Relaxed crystal structures

ZrNbSe4 (P2/m), relaxed in r2SCAN+rVV10:
{"group": "P2/m", "cell": {"a": 6.306, "b": 3.622, "c": 6.209, "beta": 89.84}, "sites": [["Zr", "1a", 0, 0, 0], ["Nb", "1e", 0.5, 0.5, 0], ["Se", "2m", 0.3409, 0, 0.7416], ["Se", "2n", 0.1747, 0.5, 0.2619]]}

HfZrSe4 (P2/m), relaxed in r2SCAN+rVV10:
{"group": "P2/m", "cell": {"a": 6.53, "b": 3.77, "c": 6.195, "beta": 90.01}, "sites": [["Zr", "1a", 0, 0, 0], ["Hf", "1e", 0.5, 0.5, 0], ["Se", "2m", 0.3358, 0, 0.7482], ["Se", "2n", 0.1693, 0.5, 0.253]]}

WMoSe4 (Pmma), relaxed in r2SCAN+rVV10:
{"group": "Pmma", "cell": {"a": 13.121, "b": 3.303, "c": 5.723}, "sites": [["Mo", "2e", 0.25, 0, 0.3322], ["W", "2f", 0.25, 0.5, 0.8345], ["Se", "4i", 0.1236, 0, 0.6668], ["Se", "4j", 0.1233, 0.5, 0.1664]]}

ThHfSe4 (P2/m), relaxed in r2SCAN+rVV10:
{"group": "P2/m", "cell": {"a": 7.029, "b": 4.017, "c": 6.181, "beta": 89.13}, "sites": [["Th", "1a", 0, 0, 0], ["Hf", "1e", 0.5, 0.5, 0], ["Se", "2m", 0.3561, 0, 0.7568], ["Se", "2n", 0.1904, 0.5, 0.2552]]}

YPaSe4 (P2/m), relaxed in r2SCAN+rVV10:
{"group": "P2/m", "cell": {"a": 7.067, "b": 4.158, "c": 6.157, "beta": 90.47}, "sites": [["Y", "1a", 0, 0, 0], ["Pa", "1e", 0.5, 0.5, 0], ["Se", "2m", 0.3423, 0, 0.753], ["Se", "2n", 0.1785, 0.5, 0.2452]]}

LaPaSe4 (P2/m), relaxed in r2SCAN+rVV10:
{"group": "P2/m", "cell": {"a": 7.466, "b": 4.273, "c": 6.08, "beta": 89.41}, "sites": [["La", "1a", 0, 0, 0], ["Pa", "1e", 0.5, 0.5, 0], ["Se", "2m", 0.357, 0, 0.7586], ["Se", "2n", 0.1913, 0.5, 0.2469]]}

ThHfSe4 (P2/c), relaxed in r2SCAN+rVV10:
{"group": "P2/c", "cell": {"a": 6.208, "b": 8.122, "c": 6.955, "beta": 89.2}, "sites": [["Hf", "2e", 0, 0.1206, 0.25], ["Th", "2e", 0, 0.6335, 0.25], ["Se", "4g", 0.2451, 0.1068, 0.5674], ["Se", "4g", 0.2508, 0.6437, 0.5978]]}

YPaSe4 (P2/c), relaxed in r2SCAN+rVV10:
{"group": "P2/c", "cell": {"a": 6.179, "b": 8.218, "c": 7.129, "beta": 89.72}, "sites": [["Pa", "2e", 0, 0.1316, 0.25], ["Y", "2e", 0, 0.6215, 0.25], ["Se", "4g", 0.2436, 0.1164, 0.5783], ["Se", "4g", 0.2491, 0.6319, 0.587]]}

LuPaSe4 (P2/c), relaxed in r2SCAN+rVV10:
{"group": "P2/c", "cell": {"a": 6.184, "b": 8.078, "c": 7.033, "beta": 89.9}, "sites": [["Pa", "2e", 0, 0.1342, 0.25], ["Lu", "2e", 0, 0.6211, 0.25], ["Se", "4g", 0.2445, 0.1204, 0.5824], ["Se", "4g", 0.2486, 0.6262, 0.5835]]}
